Relaxed structures from a DFT study of SOCl2 adsorbed on bare RuAl(110)

They can include metastable forms and reference structures, such as a clean host or a free molecule. Learned potentials proposed many of the starting structures, and made any amorphous part.

A slab (Al32Cl2ORu32S), relaxed in r2SCAN+rVV10 with the first 32 atoms held:
68
Lattice="11.9071 0 0 -5.9535 8.4196 0 0 0 27" pbc="T T F"
Al 1.488 0 5
Al 4.465 0 5
Al 7.442 0 5
Al 10.419 0 5
Ru 0 2.105 5
Ru 2.977 2.105 5
Ru 5.954 2.105 5
Ru 8.93 2.105 5
Al -1.488 4.21 5
Al 1.488 4.21 5
Al 4.465 4.21 5
Al 7.442 4.21 5
Ru -2.977 6.315 5
Ru 0 6.315 5
Ru 2.977 6.315 5
Ru 5.954 6.315 5
Ru 0 0 7.105
Ru 2.977 0 7.105
Ru 5.954 0 7.105
Ru 8.93 0 7.105
Al -1.488 2.105 7.105
Al 1.488 2.105 7.105
Al 4.465 2.105 7.105
Al 7.442 2.105 7.105
Ru -2.977 4.21 7.105
Ru 0 4.21 7.105
Ru 2.977 4.21 7.105
Ru 5.954 4.21 7.105
Al -4.465 6.315 7.105
Al -1.488 6.315 7.105
Al 1.488 6.315 7.105
Al 4.465 6.315 7.105
Al 4.471 0.001 9.198
Al 7.436 0.005 9.196
Al 10.418 0.007 9.179
Ru 0.008 2.107 9.187
Ru 2.965 2.108 9.182
Ru 5.965 2.11 9.235
Ru 8.928 2.123 9.213
Al -1.481 4.214 9.18
Al 1.486 4.214 9.177
Al 4.466 4.212 9.18
Ru -2.979 6.306 9.192
Ru 0.005 6.321 9.19
Ru 2.978 6.316 9.19
Ru 5.95 6.311 9.198
Al -4.465 8.417 9.179
Al 7.435 4.216 9.25
Al 4.414 2.095 11.244
Al -1.478 6.331 11.245
Al -1.464 2.076 11.262
Al 1.485 2.099 11.294
Ru 0.018 4.207 11.267
Ru 2.956 4.208 11.261
Al 1.476 6.319 11.272
Al 4.468 6.308 11.278
Al 7.43 6.285 11.268
Ru -3.013 8.405 11.264
Ru 2.992 8.388 11.261
Ru 5.958 8.409 11.272
Al 7.496 2.083 11.354
Ru -2.897 4.242 11.353
Ru 5.896 4.21 11.38
Ru -0.032 8.407 11.368
O 6.021 3.649 13.39
Cl 5.603 0.51 13.655
Cl 9.049 4.002 13.727
S 7.072 2.618 13.835

A slab (Al32Cl2ORu32S), relaxed in r2SCAN+rVV10 with the first 32 atoms held:
68
Lattice="11.9071 0 0 -5.9535 8.4196 0 0 0 27" pbc="T T F"
Al 1.488 0 5
Al 4.465 0 5
Al 7.442 0 5
Al 10.419 0 5
Ru 0 2.105 5
Ru 2.977 2.105 5
Ru 5.954 2.105 5
Ru 8.93 2.105 5
Al -1.488 4.21 5
Al 1.488 4.21 5
Al 4.465 4.21 5
Al 7.442 4.21 5
Ru -2.977 6.315 5
Ru 0 6.315 5
Ru 2.977 6.315 5
Ru 5.954 6.315 5
Ru 0 0 7.105
Ru 2.977 0 7.105
Ru 5.954 0 7.105
Ru 8.93 0 7.105
Al -1.488 2.105 7.105
Al 1.488 2.105 7.105
Al 4.465 2.105 7.105
Al 7.442 2.105 7.105
Ru -2.977 4.21 7.105
Ru 0 4.21 7.105
Ru 2.977 4.21 7.105
Ru 5.954 4.21 7.105
Al -4.465 6.315 7.105
Al -1.488 6.315 7.105
Al 1.488 6.315 7.105
Al 4.465 6.315 7.105
Al 1.462 4.211 9.123
Al 1.474 0.012 9.187
Al 4.466 0 9.175
Al 7.455 0.008 9.182
Al 10.427 0.024 9.206
Ru 0.006 2.111 9.184
Ru 3 2.113 9.24
Ru 8.924 2.109 9.195
Al -1.49 4.223 9.196
Al 4.485 4.21 9.222
Al 7.454 4.219 9.181
Ru -2.976 6.323 9.192
Ru 0.008 6.327 9.19
Ru 2.983 6.316 9.193
Ru 5.939 6.314 9.199
Ru 5.94 2.116 9.256
Al -1.486 2.21 11.24
Ru 8.989 0.003 11.321
Ru 11.858 0.054 11.344
Al 1.476 2.043 11.277
Al 7.466 1.969 11.273
Ru 0.101 4.204 11.264
Ru 2.946 4.233 11.317
Ru 8.855 4.257 11.296
Al -1.49 6.225 11.298
Al 1.526 6.323 11.293
Al 4.483 6.296 11.255
Al -4.509 6.379 11.26
Ru -2.971 8.343 11.257
Ru 0.004 8.313 11.258
Al 4.473 1.957 11.403
Ru 5.98 4.275 11.457
S 4.34 3.982 13.027
O 4.42 2.359 13.205
Cl 7.573 3.317 13.209
Cl 4.447 7.724 13.24

A slab (Al32Cl2ORu32S), relaxed in rev-vdW-DF2 with the first 32 atoms held:
68
Lattice="11.9714 0 0 -5.9857 8.465 0 0 0 27.1458" pbc="T T F"
Al 1.496 0 5.027
Al 4.489 0 5.027
Al 7.482 0 5.027
Al 10.475 0 5.027
Ru 0 2.116 5.027
Ru 2.993 2.116 5.027
Ru 5.986 2.116 5.027
Ru 8.978 2.116 5.027
Al -1.496 4.233 5.027
Al 1.496 4.233 5.027
Al 4.489 4.233 5.027
Al 7.482 4.233 5.027
Ru -2.993 6.349 5.027
Ru 0 6.349 5.027
Ru 2.993 6.349 5.027
Ru 5.986 6.349 5.027
Ru 0 0 7.143
Ru 2.993 0 7.143
Ru 5.986 0 7.143
Ru 8.978 0 7.143
Al -1.496 2.116 7.143
Al 1.496 2.116 7.143
Al 4.489 2.116 7.143
Al 7.482 2.116 7.143
Ru -2.993 4.233 7.143
Ru 0 4.233 7.143
Ru 2.993 4.233 7.143
Ru 5.986 4.233 7.143
Al -4.489 6.349 7.143
Al -1.496 6.349 7.143
Al 1.496 6.349 7.143
Al 4.489 6.349 7.143
Al 4.494 0 9.24
Al 7.476 0.006 9.242
Al 10.475 0.006 9.219
Ru 0.009 2.118 9.236
Ru 2.98 2.118 9.231
Al -1.489 4.236 9.223
Al 1.493 4.237 9.218
Al 4.491 4.232 9.224
Ru -2.995 6.336 9.241
Ru 2.994 6.349 9.239
Ru 0.005 6.357 9.242
Al -4.489 8.459 9.217
Ru 5.998 2.12 9.285
Ru 8.977 2.136 9.261
Al 7.476 4.237 9.296
Ru 5.981 6.34 9.25
Al -1.469 2.086 11.346
Al 4.436 2.1 11.325
Ru 0.022 4.23 11.307
Ru 2.969 4.228 11.303
Al -1.487 6.369 11.328
Ru -3.037 8.45 11.303
Ru 3.016 8.436 11.303
Ru 5.993 8.452 11.31
Al 1.49 2.11 11.381
Al 7.542 2.093 11.438
Ru 5.927 4.226 11.422
Ru -2.907 4.262 11.397
Al 4.49 6.34 11.367
Al 7.471 6.314 11.352
Al 1.489 6.356 11.358
Ru -0.031 8.452 11.406
O 6.043 3.683 13.44
Cl 5.682 0.491 13.716
Cl -2.843 4.07 13.777
S 7.093 2.644 13.925

A slab (Al32Cl2ORu32S), relaxed in vdW-DF2 with the first 32 atoms held:
68
Lattice="12.2309 0 0 -6.1155 8.6486 0 0 0 27.7344" pbc="T T F"
Al 1.528 0 5.136
Al 4.586 0 5.136
Al 7.644 0 5.136
Al 10.702 0 5.136
Ru 0 2.162 5.136
Ru 3.058 2.162 5.136
Ru 6.116 2.162 5.136
Ru 9.173 2.162 5.136
Al -1.529 4.324 5.136
Al 1.529 4.324 5.136
Al 4.586 4.324 5.136
Al 7.644 4.324 5.136
Ru -3.058 6.487 5.136
Ru 0 6.487 5.136
Ru 3.058 6.487 5.136
Ru 6.116 6.487 5.136
Ru 0 0 7.298
Ru 3.058 0 7.298
Ru 6.116 0 7.298
Ru 9.173 0 7.298
Al -1.528 2.162 7.298
Al 1.529 2.162 7.298
Al 4.586 2.162 7.298
Al 7.644 2.162 7.298
Ru -3.058 4.324 7.298
Ru 0 4.324 7.298
Ru 3.058 4.324 7.298
Ru 6.116 4.324 7.298
Al -4.586 6.487 7.298
Al -1.528 6.487 7.298
Al 1.529 6.487 7.298
Al 4.586 6.487 7.298
Al 4.596 0.002 9.441
Al 7.634 0.006 9.446
Al 10.702 0.006 9.42
Ru 0.008 2.164 9.43
Ru 3.044 2.163 9.421
Al -1.526 4.328 9.421
Al 1.526 4.33 9.418
Al 4.587 4.326 9.422
Ru -3.061 6.473 9.435
Ru 0.005 6.497 9.436
Ru 3.059 6.487 9.435
Ru 6.111 6.473 9.448
Al -4.588 8.642 9.413
Ru 6.131 2.167 9.491
Ru 9.171 2.185 9.459
Al 7.642 4.329 9.511
Al 4.524 2.14 11.543
Ru -3.108 8.636 11.548
Al 10.733 2.112 11.577
Al 1.522 2.16 11.619
Ru 0.015 4.319 11.551
Ru 3.036 4.319 11.553
Al 7.637 6.443 11.587
Al -1.521 6.518 11.554
Al 1.522 6.483 11.593
Al 4.589 6.479 11.609
Ru -6.101 8.631 11.561
Ru 3.077 8.615 11.553
Al 7.717 2.136 11.682
Ru 6.053 4.322 11.685
Ru -2.949 4.355 11.665
Ru -0.028 8.63 11.682
O 6.163 3.763 13.744
Cl 5.926 0.296 14.106
Cl -2.796 4.243 14.131
S 7.213 2.734 14.303

A slab (Al32Cl2ORu32S), relaxed in rev-vdW-DF2 with the first 32 atoms held:
68
Lattice="11.9714 0 0 -5.9857 8.465 0 0 0 27.1458" pbc="T T F"
Al 1.496 0 5.027
Al 4.489 0 5.027
Al 7.482 0 5.027
Al 10.475 0 5.027
Ru 0 2.116 5.027
Ru 2.993 2.116 5.027
Ru 5.986 2.116 5.027
Ru 8.978 2.116 5.027
Al -1.496 4.233 5.027
Al 1.496 4.233 5.027
Al 4.489 4.233 5.027
Al 7.482 4.233 5.027
Ru -2.993 6.349 5.027
Ru 0 6.349 5.027
Ru 2.993 6.349 5.027
Ru 5.986 6.349 5.027
Ru 0 0 7.143
Ru 2.993 0 7.143
Ru 5.986 0 7.143
Ru 8.978 0 7.143
Al -1.496 2.116 7.143
Al 1.496 2.116 7.143
Al 4.489 2.116 7.143
Al 7.482 2.116 7.143
Ru -2.993 4.233 7.143
Ru 0 4.233 7.143
Ru 2.993 4.233 7.143
Ru 5.986 4.233 7.143
Al -4.489 6.349 7.143
Al -1.496 6.349 7.143
Al 1.496 6.349 7.143
Al 4.489 6.349 7.143
Al 7.476 0.005 9.234
Al 10.478 0.011 9.243
Ru -0.002 2.103 9.235
Ru 5.985 2.122 9.249
Ru 8.981 2.114 9.226
Al -1.492 4.232 9.222
Al 1.47 4.229 9.196
Al 7.5 4.229 9.19
Ru -2.996 6.354 9.242
Ru 0.009 6.357 9.246
Al 1.517 0.006 9.265
Ru 3.009 2.121 9.268
Al 4.492 4.24 9.254
Ru 2.994 6.344 9.257
Ru 5.978 6.346 9.268
Al -1.512 8.452 9.276
Al 7.492 2.042 11.324
Al 4.463 2.092 11.328
Al 1.508 2.151 11.315
Ru 0.011 4.211 11.308
Ru 8.952 4.169 11.307
Al -1.518 6.25 11.332
Al 7.515 6.255 11.328
Ru 2.969 8.454 11.289
Ru 0.059 0.025 11.35
Al 10.473 2.065 11.35
Ru 2.976 4.231 11.38
Ru 6.022 4.211 11.392
Al 4.547 6.404 11.416
Ru -0.05 8.403 11.37
Al 1.422 6.342 11.484
Ru -3.011 8.442 11.551
O 3.006 6.499 12.405
S 4.529 3.859 13.034
Cl 4.621 0.545 13.317
Cl -4.671 7.626 13.303

A slab (Al32Cl2ORu32S), relaxed in vdW-DF2 with the first 32 atoms held:
68
Lattice="12.2309 0 0 -6.1155 8.6486 0 0 0 27.7344" pbc="T T F"
Al 1.528 0 5.136
Al 4.586 0 5.136
Al 7.644 0 5.136
Al 10.702 0 5.136
Ru 0 2.162 5.136
Ru 3.058 2.162 5.136
Ru 6.116 2.162 5.136
Ru 9.173 2.162 5.136
Al -1.529 4.324 5.136
Al 1.529 4.324 5.136
Al 4.586 4.324 5.136
Al 7.644 4.324 5.136
Ru -3.058 6.487 5.136
Ru 0 6.487 5.136
Ru 3.058 6.487 5.136
Ru 6.116 6.487 5.136
Ru 0 0 7.298
Ru 3.058 0 7.298
Ru 6.116 0 7.298
Ru 9.173 0 7.298
Al -1.528 2.162 7.298
Al 1.529 2.162 7.298
Al 4.586 2.162 7.298
Al 7.644 2.162 7.298
Ru -3.058 4.324 7.298
Ru 0 4.324 7.298
Ru 3.058 4.324 7.298
Ru 6.116 4.324 7.298
Al -4.586 6.487 7.298
Al -1.528 6.487 7.298
Al 1.529 6.487 7.298
Al 4.586 6.487 7.298
Al 10.721 0.022 9.431
Ru 9.17 2.149 9.427
Ru 0.008 2.167 9.428
Ru 6.121 2.155 9.438
Al -1.528 4.319 9.424
Al 1.519 4.326 9.398
Al 7.663 4.321 9.372
Ru -0.014 6.486 9.415
Al 1.503 8.627 9.428
Al 1.555 0.013 9.463
Ru 3.071 2.165 9.457
Al 4.598 4.331 9.467
Ru -3.072 6.494 9.451
Ru 3.076 6.475 9.496
Ru 6.104 6.495 9.495
Al -1.552 8.628 9.47
Ru 9.149 0.134 11.528
Al 4.589 2.122 11.515
Ru 9.124 4.246 11.547
Ru 0.068 0.127 11.586
Al 7.584 2.111 11.621
Al -1.473 2.203 11.635
Al 1.573 2.261 11.566
Ru 0.043 4.364 11.557
Al -1.57 6.388 11.571
Al 7.655 6.383 11.588
Al 1.505 6.544 11.563
Al 4.606 6.748 11.633
Ru -0.048 8.553 11.611
Ru 6.176 4.239 11.657
Ru 3.126 4.292 11.671
Ru -3.073 8.639 11.76
O 3.93 6.042 13.197
S 4.712 4.432 13.387
Cl 4.683 0.853 13.638
Cl -4.757 7.674 13.613
